Relaxed structures from a DFT study of the reaction Ga-O-H* + HfCl4 → Ga-O-HfCl3* + HCl (next cycle's ligand exchange; following O-H* + GaMe3 → O-GaMe2* + CH4 and then O-GaMe2* + H2O → O-GaMe(OH)* + CH4 and then O-GaMe(OH)* + H2O → O-Ga(OH)2* + CH4; the grafted Ga is bonded to one O and one OH of the surface) on α-cristobalite SiO2(101) with 4.9 single silanols per nm²

They can include metastable forms and reference structures, such as a clean host or a free molecule. Learned potentials proposed many of the starting structures, and made any amorphous part.

A slab (GaH17O66Si32), relaxed in r2SCAN+rVV10 with the first 40 atoms held:
116
Lattice="12.8567 0 0 -2.0524 12.6918 0 0 0 27.5" pbc="T T F"
H 7.08 2.814 6
H 3.353 5.987 6
H -0.375 9.16 6
H 8.755 12.333 6
H 1.73 0.184 6.474
H 10.859 3.357 6.474
H 7.132 6.53 6.474
H 3.405 9.703 6.474
O 5.86 1.102 7.332
O 2.133 4.275 7.332
O 11.262 7.448 7.332
O 7.535 10.621 7.332
Si 6.589 2.542 7.355
Si 2.862 5.715 7.355
Si -0.866 8.888 7.355
Si 8.264 12.061 7.355
Si 2.254 0.294 7.843
O 9.266 0.518 7.774
Si 11.383 3.467 7.843
O 5.539 3.691 7.774
Si 7.656 6.64 7.843
O 1.812 6.864 7.774
Si 3.929 9.813 7.843
O 10.942 10.037 7.774
O 0 2.816 7.898
O 9.129 5.989 7.898
O 5.402 9.162 7.898
O 1.675 12.335 7.898
Si 5.232 0.017 8.345
O 2.383 1.84 8.29
Si 1.505 3.19 8.345
O 11.512 5.013 8.29
Si 10.634 6.363 8.345
O 7.785 8.186 8.29
Si 6.907 9.536 8.345
O 4.058 11.358 8.29
O 7.806 2.577 8.414
O 4.078 5.75 8.414
O 0.351 8.923 8.414
O 9.48 12.096 8.414
Si 1.645 8.063 8.847
Si 10.779 11.238 8.849
Si 9.107 1.72 8.852
O 10.408 2.675 8.865
Si 5.377 4.896 8.861
O 6.683 5.845 8.862
O 2.953 9.015 8.866
O -0.775 12.193 8.863
O 5.248 0.661 9.827
O 1.545 3.822 9.828
O 10.645 7.002 9.826
O 6.96 10.145 9.837
O 1.403 7.459 10.323
O 10.571 10.657 10.337
O 8.93 1.144 10.355
O 5.183 4.378 10.381
O 0.088 2.15 11.228
O 5.521 8.448 11.249
O 1.755 11.651 11.193
Si 4.567 0.383 11.262
Si 0.884 3.561 11.272
O 9.225 5.323 11.253
Si 9.997 6.748 11.278
Si 6.314 9.856 11.28
O -0.135 4.766 11.61
O 8.977 7.945 11.64
O 5.281 11.072 11.59
O 3.58 1.585 11.664
Si 1.913 7.658 11.842
Si 9.426 1.353 11.884
Si 5.651 4.553 11.926
Si 11.09 10.856 11.858
O 3.381 7.013 12.017
O -0.306 10.205 12.042
O 10.893 0.747 12.142
O 7.129 3.941 12.129
O 2.076 9.22 12.205
O -1.628 12.421 12.23
O 9.492 2.908 12.289
Si 1.233 10.601 12.332
O 5.759 0.364 12.377
Si 12.452 1.104 12.37
O 2.028 3.557 12.412
Si 8.675 4.3 12.39
O 5.741 6.1 12.402
O 11.171 6.755 12.387
Si 4.883 7.472 12.385
O 7.443 9.891 12.433
Si 5.058 12.245 12.657
O 8.372 0.528 12.819
Si 3.355 2.716 12.814
Si -0.374 5.889 12.754
O 0.894 6.893 12.838
Si 8.804 9.073 12.8
O 10.038 10.113 12.826
O 4.626 3.718 12.853
O -0.168 1.775 13.835
O 5 8.3 13.779
O 1.474 11.259 13.764
O 8.856 4.975 13.858
O 4.714 11.48 14.116
H 0.732 1.71 14.186
H 9.761 5.068 14.184
O -0.713 5.172 14.175
O 3.02 2.065 14.25
H -0.363 4.286 14.319
O 8.711 8.414 14.27
H 5.168 10.633 14.267
H 8.283 7.558 14.356
H 4.264 8.474 14.39
H 3.636 1.468 14.723
Ga 2.842 11.341 14.916
O 3.348 9.75 15.613
O 4.67 0.266 15.663
H 2.669 9.321 16.14
H 5.347 0.548 16.282

A slab (Cl3GaH16HfO66Si32), relaxed in r2SCAN+rVV10 with the first 40 atoms held:
119
Lattice="12.8567 0 0 -2.0524 12.6918 0 0 0 27.5" pbc="T T F"
H 7.08 2.814 6
H 3.353 5.987 6
H -0.375 9.16 6
H 8.755 12.333 6
H 1.73 0.184 6.474
H 10.859 3.357 6.474
H 7.132 6.53 6.474
H 3.405 9.703 6.474
O 5.86 1.102 7.332
O 2.133 4.275 7.332
O 11.262 7.448 7.332
O 7.535 10.621 7.332
Si 6.589 2.542 7.355
Si 2.862 5.715 7.355
Si -0.866 8.888 7.355
Si 8.264 12.061 7.355
Si 2.254 0.294 7.843
O 9.266 0.518 7.774
Si 11.383 3.467 7.843
O 5.539 3.691 7.774
Si 7.656 6.64 7.843
O 1.812 6.864 7.774
Si 3.929 9.813 7.843
O 10.942 10.037 7.774
O 0 2.816 7.898
O 9.129 5.989 7.898
O 5.402 9.162 7.898
O 1.675 12.335 7.898
Si 5.232 0.017 8.345
O 2.383 1.84 8.29
Si 1.505 3.19 8.345
O 11.512 5.013 8.29
Si 10.634 6.363 8.345
O 7.785 8.186 8.29
Si 6.907 9.536 8.345
O 4.058 11.358 8.29
O 7.806 2.577 8.414
O 4.078 5.75 8.414
O 0.351 8.923 8.414
O 9.48 12.096 8.414
Si 9.102 1.719 8.848
O 10.409 2.669 8.866
Si 5.378 4.895 8.859
O 6.683 5.846 8.863
Si 1.645 8.065 8.853
O 2.955 9.013 8.866
Si 10.78 11.241 8.853
O -0.772 12.194 8.863
O 5.299 0.667 9.814
O 1.555 3.791 9.846
O 10.642 6.994 9.83
O 6.937 10.136 9.843
O 8.871 1.136 10.338
O 1.401 7.506 10.348
O 5.181 4.359 10.372
O 10.584 10.7 10.36
O 1.818 11.584 11.121
Si 4.599 0.33 11.215
O 0.061 2.129 11.225
Si 0.89 3.518 11.289
O 9.248 5.292 11.26
Si 10.01 6.723 11.289
O 5.552 8.403 11.272
Si 6.317 9.826 11.297
O 3.542 1.498 11.558
O -0.091 4.742 11.643
O 5.265 11.021 11.639
O 8.989 7.916 11.664
Si 9.401 1.316 11.856
Si 5.662 4.506 11.916
Si 1.912 7.668 11.875
Si 11.09 10.88 11.889
O 10.861 0.666 12.019
O 3.38 7.022 12.012
O 7.145 3.907 12.101
O -0.288 10.264 12.063
O 9.506 2.865 12.277
O 2.062 9.222 12.303
Si 1.259 10.626 12.325
O -1.654 12.435 12.333
O 5.756 0.355 12.358
Si 12.38 1.102 12.363
O 2.042 3.448 12.437
Si 8.691 4.261 12.389
O 5.711 6.039 12.421
O 11.194 6.73 12.385
Si 4.889 7.435 12.405
O 7.465 9.879 12.429
Si 3.39 2.614 12.721
Si 5.045 12.225 12.674
O 8.365 0.5 12.815
O 4.643 3.608 12.804
Si -0.358 5.866 12.781
Si 8.817 9.055 12.813
O 10.059 10.085 12.834
O 0.902 6.88 12.858
O 1.53 11.439 13.691
O 12.497 1.885 13.777
O 5.016 8.236 13.805
H 3.132 0.749 13.874
O 8.848 4.921 13.859
O 3.255 1.694 14.102
H 9.739 5.017 14.219
O -0.7 5.146 14.194
O 4.668 11.52 14.153
H -0.404 4.235 14.312
O 8.725 8.425 14.293
H 8.191 7.639 14.434
H 4.269 8.451 14.393
H 5.167 10.722 14.392
H 0.08 1.474 14.538
Ga 2.822 11.311 14.969
O 3.267 9.641 15.471
O 4.667 0.072 15.969
Cl 4.375 3.736 16.082
Cl 1.269 0.932 16.337
H 2.902 9.342 16.307
Hf 3.578 1.546 16.445
Cl 3.777 1.481 18.768

A slab (Cl3GaH16HfO66Si32), relaxed in r2SCAN+rVV10 with the first 40 atoms held:
119
Lattice="12.8567 0 0 -2.0524 12.6918 0 0 0 27.5" pbc="T T F"
H 7.08 2.814 6
H 3.353 5.987 6
H -0.375 9.16 6
H 8.755 12.333 6
H 1.73 0.184 6.474
H 10.859 3.357 6.474
H 7.132 6.53 6.474
H 3.405 9.703 6.474
O 5.86 1.102 7.332
O 2.133 4.275 7.332
O 11.262 7.448 7.332
O 7.535 10.621 7.332
Si 6.589 2.542 7.355
Si 2.862 5.715 7.355
Si -0.866 8.888 7.355
Si 8.264 12.061 7.355
Si 2.254 0.294 7.843
O 9.266 0.518 7.774
Si 11.383 3.467 7.843
O 5.539 3.691 7.774
Si 7.656 6.64 7.843
O 1.812 6.864 7.774
Si 3.929 9.813 7.843
O 10.942 10.037 7.774
O 0 2.816 7.898
O 9.129 5.989 7.898
O 5.402 9.162 7.898
O 1.675 12.335 7.898
Si 5.232 0.017 8.345
O 2.383 1.84 8.29
Si 1.505 3.19 8.345
O 11.512 5.013 8.29
Si 10.634 6.363 8.345
O 7.785 8.186 8.29
Si 6.907 9.536 8.345
O 4.058 11.358 8.29
O 7.806 2.577 8.414
O 4.078 5.75 8.414
O 0.351 8.923 8.414
O 9.48 12.096 8.414
Si 1.645 8.065 8.846
Si 9.106 1.718 8.858
O 10.407 2.673 8.866
Si 5.377 4.895 8.859
O 6.682 5.847 8.863
O 2.955 9.013 8.866
Si 10.779 11.237 8.851
O -0.775 12.193 8.863
O 5.244 0.666 9.826
O 1.531 3.822 9.826
O 10.651 6.996 9.828
O 6.978 10.156 9.831
O 1.395 7.484 10.329
O 10.574 10.653 10.338
O 8.921 1.146 10.366
O 5.187 4.367 10.375
O 0.083 2.134 11.228
O 5.546 8.449 11.223
O 1.775 11.627 11.171
Si 4.565 0.372 11.26
Si 0.87 3.55 11.269
O 9.258 5.289 11.255
Si 10.013 6.726 11.281
Si 6.341 9.856 11.272
O -0.155 4.748 11.615
O 8.976 7.909 11.646
O 5.284 11.046 11.588
O 3.57 1.563 11.678
Si 1.922 7.657 11.845
Si 9.409 1.327 11.903
Si 5.654 4.535 11.919
Si 11.091 10.844 11.862
O 3.4 7.019 11.963
O -0.297 10.209 12.042
O 10.882 0.73 12.148
O 7.138 3.941 12.128
O -1.641 12.408 12.243
O 9.474 2.877 12.333
Si 4.904 7.462 12.334
O 2.071 9.211 12.26
Si 1.24 10.606 12.333
O 5.762 0.35 12.371
Si 12.441 1.093 12.374
O 2.027 3.558 12.394
Si 8.685 4.286 12.398
O 5.741 6.084 12.394
O 11.187 6.755 12.391
O 7.464 9.882 12.426
Si 5.042 12.205 12.664
O 8.361 0.482 12.836
Si 3.345 2.715 12.811
O 4.629 3.701 12.843
Si -0.365 5.877 12.76
O 0.923 6.854 12.828
Si 8.811 9.042 12.802
O 10.049 10.077 12.824
O 4.989 8.33 13.722
O 1.484 11.325 13.736
O -0.177 1.771 13.835
O 8.876 4.991 13.854
H 4.947 10.447 14.116
O 4.642 11.378 14.09
H 0.721 1.707 14.19
H 9.779 5.017 14.199
O -0.71 5.169 14.184
O 2.994 2.096 14.255
H -0.332 4.298 14.348
H 8.505 7.423 14.306
O 8.67 8.37 14.261
H 4.615 7.901 14.505
H 3.656 1.57 14.757
Ga 2.802 11.52 14.922
O 4.793 0.51 15.526
Cl -0.192 8.727 15.557
Cl 3.081 6.672 15.737
O 2.911 10.064 15.985
H 5.32 0.72 16.299
Hf 1.916 8.568 16.509
Cl 1.78 8.559 18.826

A slab (Cl3GaH16HfO66Si32), relaxed in r2SCAN+rVV10 with the first 40 atoms held:
119
Lattice="12.8567 0 0 -2.0524 12.6918 0 0 0 27.5" pbc="T T F"
H 7.08 2.814 6
H 3.353 5.987 6
H -0.375 9.16 6
H 8.755 12.333 6
H 1.73 0.184 6.474
H 10.859 3.357 6.474
H 7.132 6.53 6.474
H 3.405 9.703 6.474
O 5.86 1.102 7.332
O 2.133 4.275 7.332
O 11.262 7.448 7.332
O 7.535 10.621 7.332
Si 6.589 2.542 7.355
Si 2.862 5.715 7.355
Si -0.866 8.888 7.355
Si 8.264 12.061 7.355
Si 2.254 0.294 7.843
O 9.266 0.518 7.774
Si 11.383 3.467 7.843
O 5.539 3.691 7.774
Si 7.656 6.64 7.843
O 1.812 6.864 7.774
Si 3.929 9.813 7.843
O 10.942 10.037 7.774
O 0 2.816 7.898
O 9.129 5.989 7.898
O 5.402 9.162 7.898
O 1.675 12.335 7.898
Si 5.232 0.017 8.345
O 2.383 1.84 8.29
Si 1.505 3.19 8.345
O 11.512 5.013 8.29
Si 10.634 6.363 8.345
O 7.785 8.186 8.29
Si 6.907 9.536 8.345
O 4.058 11.358 8.29
O 7.806 2.577 8.414
O 4.078 5.75 8.414
O 0.351 8.923 8.414
O 9.48 12.096 8.414
Si 1.645 8.063 8.847
Si 9.107 1.72 8.856
O 10.408 2.674 8.866
Si 5.378 4.896 8.859
O 6.682 5.847 8.863
O 2.953 9.015 8.865
Si 10.781 11.237 8.852
O -0.776 12.195 8.863
O 5.231 0.654 9.832
O 1.528 3.828 9.823
O 10.649 7.005 9.822
O 6.966 10.16 9.829
O 1.403 7.467 10.324
O 10.596 10.65 10.343
O 8.925 1.154 10.365
O 5.192 4.376 10.38
O 0.079 2.154 11.236
O 9.227 5.318 11.24
O 5.479 8.493 11.219
Si 4.551 0.405 11.274
Si 0.858 3.575 11.265
Si 9.992 6.749 11.268
Si 6.307 9.883 11.266
O 1.735 11.674 11.251
O -0.173 4.773 11.597
O 8.96 7.939 11.618
O 5.274 11.098 11.571
O 3.575 1.622 11.664
Si 1.914 7.662 11.844
Si 9.41 1.353 11.901
Si 5.652 4.564 11.925
Si 11.083 10.853 11.876
O 3.388 7.022 11.997
O -0.31 10.222 12.112
O 10.879 0.755 12.159
O 7.13 3.961 12.152
O 2.068 9.223 12.215
O -1.652 12.421 12.24
O 9.476 2.908 12.313
Si 4.891 7.485 12.344
O 5.752 0.393 12.38
Si 12.44 1.111 12.381
O 2.012 3.601 12.392
Si 8.681 4.312 12.394
O 5.751 6.119 12.382
O 11.158 6.774 12.386
O 7.43 9.901 12.42
Si 1.237 10.605 12.385
Si -0.39 5.898 12.746
Si 5.037 12.249 12.659
O 8.356 0.524 12.837
Si 3.334 2.761 12.806
O 0.894 6.878 12.822
Si 8.777 9.058 12.785
O 10.016 10.094 12.819
O 4.613 3.753 12.855
O 4.992 8.345 13.732
O -0.17 1.778 13.844
O 8.902 5.02 13.845
O 1.508 11.23 13.829
H 4.974 10.503 14.132
O 4.654 11.425 14.084
H 0.736 1.731 14.184
O 2.975 2.122 14.239
H 9.808 5.01 14.185
O -0.754 5.188 14.164
O 8.597 8.362 14.229
H 8.608 7.4 14.271
H -0.319 4.356 14.377
H 5.111 7.887 14.576
H 3.641 1.596 14.74
Ga 2.836 11.564 14.966
O 4.793 0.586 15.478
Cl 1.18 7.492 16.175
O 3.148 10.262 16.167
H 5.234 0.809 16.301
Cl 4.944 7.423 16.808
Hf 2.958 8.658 17.093
Cl 2.592 9.136 19.335

A slab (Cl3GaH16HfO66Si32), relaxed in r2SCAN+rVV10 with the first 40 atoms held:
119
Lattice="12.8567 0 0 -2.0524 12.6918 0 0 0 27.5" pbc="T T F"
H 7.08 2.814 6
H 3.353 5.987 6
H -0.375 9.16 6
H 8.755 12.333 6
H 1.73 0.184 6.474
H 10.859 3.357 6.474
H 7.132 6.53 6.474
H 3.405 9.703 6.474
O 5.86 1.102 7.332
O 2.133 4.275 7.332
O 11.262 7.448 7.332
O 7.535 10.621 7.332
Si 6.589 2.542 7.355
Si 2.862 5.715 7.355
Si -0.866 8.888 7.355
Si 8.264 12.061 7.355
Si 2.254 0.294 7.843
O 9.266 0.518 7.774
Si 11.383 3.467 7.843
O 5.539 3.691 7.774
Si 7.656 6.64 7.843
O 1.812 6.864 7.774
Si 3.929 9.813 7.843
O 10.942 10.037 7.774
O 0 2.816 7.898
O 9.129 5.989 7.898
O 5.402 9.162 7.898
O 1.675 12.335 7.898
Si 5.232 0.017 8.345
O 2.383 1.84 8.29
Si 1.505 3.19 8.345
O 11.512 5.013 8.29
Si 10.634 6.363 8.345
O 7.785 8.186 8.29
Si 6.907 9.536 8.345
O 4.058 11.358 8.29
O 7.806 2.577 8.414
O 4.078 5.75 8.414
O 0.351 8.923 8.414
O 9.48 12.096 8.414
Si 9.108 1.721 8.849
Si 1.652 8.065 8.845
O 10.407 2.677 8.864
Si 5.377 4.891 8.856
O 6.677 5.851 8.863
O 2.955 9.021 8.863
Si 10.779 11.236 8.851
O -0.776 12.192 8.863
O 5.247 0.69 9.814
O 1.513 3.824 9.831
O 10.659 7.005 9.823
O 6.909 10.155 9.836
O 8.94 1.133 10.347
O 1.476 7.462 10.329
O 10.566 10.638 10.334
O 5.195 4.325 10.359
Si 4.55 0.44 11.246
O 9.173 5.371 11.239
O 1.746 11.705 11.173
O 0.088 2.193 11.303
Si 0.878 3.608 11.3
Si 9.982 6.773 11.265
Si 6.299 9.944 11.305
O 5.518 8.53 11.389
O 3.552 1.635 11.639
O -0.122 4.832 11.643
O 8.982 8.001 11.588
O 5.274 11.154 11.638
Si -1.748 10.848 11.847
Si 9.457 1.375 11.865
Si 5.685 4.499 11.895
Si 1.954 7.718 11.852
O -0.281 10.207 12.016
O 10.903 0.731 12.134
O 7.162 3.893 12.112
O 3.416 7.078 12.115
O 9.567 2.943 12.211
O 2.129 9.288 12.161
O -1.62 12.416 12.189
O 5.799 6.068 12.292
Si 1.249 10.642 12.308
O 5.74 0.449 12.362
Si 12.459 1.094 12.399
O 2.051 3.629 12.411
Si 8.701 4.298 12.364
O 11.127 6.766 12.403
Si 4.947 7.421 12.421
O 7.478 10.015 12.403
Si 8.788 9.117 12.748
Si 5.045 12.358 12.679
O 8.373 0.623 12.823
Si 3.351 2.751 12.813
O 4.656 3.712 12.85
Si -0.366 5.975 12.77
O 0.875 7.007 12.812
O 10.08 10.08 12.837
O 1.474 11.302 13.739
O 8.912 4.939 13.842
O -0.195 1.665 13.898
O 5.141 8.031 13.962
H 0.709 1.707 14.237
O 2.997 2.089 14.236
H 9.792 4.854 14.229
O -0.674 5.341 14.23
H 6.076 8.11 14.234
O 8.384 8.417 14.155
O 4.683 11.69 14.172
H 8.862 7.643 14.466
H 5.272 11.015 14.535
H 3.596 1.502 14.742
H 0.053 4.964 14.734
Ga 2.779 11.397 14.951
Cl 2.964 6.191 15.263
O 3.303 9.819 15.603
O 4.542 0.29 15.727
Hf 3.981 8.148 16.137
H 5.13 0.543 16.442
Cl 6.268 8.386 16.703
Cl 3.13 8.015 18.303

A slab (Cl3GaH16HfO66Si32), relaxed in r2SCAN+rVV10 with the first 40 atoms held:
119
Lattice="12.8567 0 0 -2.0524 12.6918 0 0 0 27.5" pbc="T T F"
H 7.08 2.814 6
H 3.353 5.987 6
H -0.375 9.16 6
H 8.755 12.333 6
H 1.73 0.184 6.474
H 10.859 3.357 6.474
H 7.132 6.53 6.474
H 3.405 9.703 6.474
O 5.86 1.102 7.332
O 2.133 4.275 7.332
O 11.262 7.448 7.332
O 7.535 10.621 7.332
Si 6.589 2.542 7.355
Si 2.862 5.715 7.355
Si -0.866 8.888 7.355
Si 8.264 12.061 7.355
Si 2.254 0.294 7.843
O 9.266 0.518 7.774
Si 11.383 3.467 7.843
O 5.539 3.691 7.774
Si 7.656 6.64 7.843
O 1.812 6.864 7.774
Si 3.929 9.813 7.843
O 10.942 10.037 7.774
O 0 2.816 7.898
O 9.129 5.989 7.898
O 5.402 9.162 7.898
O 1.675 12.335 7.898
Si 5.232 0.017 8.345
O 2.383 1.84 8.29
Si 1.505 3.19 8.345
O 11.512 5.013 8.29
Si 10.634 6.363 8.345
O 7.785 8.186 8.29
Si 6.907 9.536 8.345
O 4.058 11.358 8.29
O 7.806 2.577 8.414
O 4.078 5.75 8.414
O 0.351 8.923 8.414
O 9.48 12.096 8.414
Si 9.102 1.719 8.848
O 10.408 2.669 8.866
Si 5.378 4.895 8.86
O 6.683 5.846 8.863
Si 1.645 8.065 8.853
O 2.955 9.013 8.866
Si 10.78 11.241 8.853
O -0.772 12.194 8.863
O 5.3 0.667 9.814
O 1.552 3.791 9.846
O 10.641 6.996 9.828
O 6.938 10.137 9.843
O 8.872 1.136 10.338
O 1.4 7.506 10.349
O 5.183 4.361 10.374
O 10.586 10.697 10.359
O 1.816 11.586 11.12
Si 4.599 0.331 11.214
O 0.059 2.133 11.23
Si 0.89 3.521 11.292
O 9.25 5.293 11.26
Si 10.009 6.726 11.287
O 5.555 8.403 11.273
Si 6.319 9.827 11.297
O 3.543 1.5 11.556
O -0.09 4.746 11.647
O 5.265 11.022 11.637
O 8.985 7.917 11.663
Si 9.401 1.316 11.855
Si 5.663 4.507 11.918
Si 1.912 7.67 11.875
Si 11.09 10.879 11.888
O 10.861 0.665 12.019
O 3.381 7.024 12.01
O 7.147 3.912 12.106
O -0.287 10.263 12.065
O 9.506 2.865 12.275
O 2.064 9.225 12.301
Si 1.26 10.628 12.325
O -1.653 12.435 12.328
O 5.756 0.356 12.358
Si 12.38 1.101 12.364
O 2.043 3.45 12.438
Si 8.694 4.263 12.389
O 5.71 6.04 12.425
O 11.195 6.738 12.381
Si 4.889 7.437 12.406
O 7.465 9.882 12.429
Si 3.39 2.615 12.72
Si 5.045 12.225 12.673
O 8.364 0.5 12.814
O 4.645 3.606 12.806
Si -0.36 5.874 12.781
Si 8.816 9.056 12.813
O 10.059 10.085 12.834
O 0.903 6.884 12.86
O 1.532 11.442 13.69
O 12.499 1.876 13.782
O 5.013 8.244 13.803
H 3.136 0.743 13.867
O 8.859 4.923 13.859
O 3.251 1.689 14.099
H 9.753 5.015 14.213
O -0.714 5.161 14.195
O 4.668 11.518 14.151
H -0.39 4.264 14.337
O 8.723 8.424 14.291
H 8.214 7.62 14.425
H 4.266 8.449 14.395
H 5.164 10.716 14.386
H 0.078 1.457 14.54
Ga 2.825 11.315 14.968
O 3.263 9.645 15.475
O 4.675 0.081 15.963
Cl 4.311 3.749 16.081
Cl 1.267 0.878 16.324
H 2.901 9.351 16.315
Hf 3.563 1.538 16.438
Cl 3.761 1.476 18.761
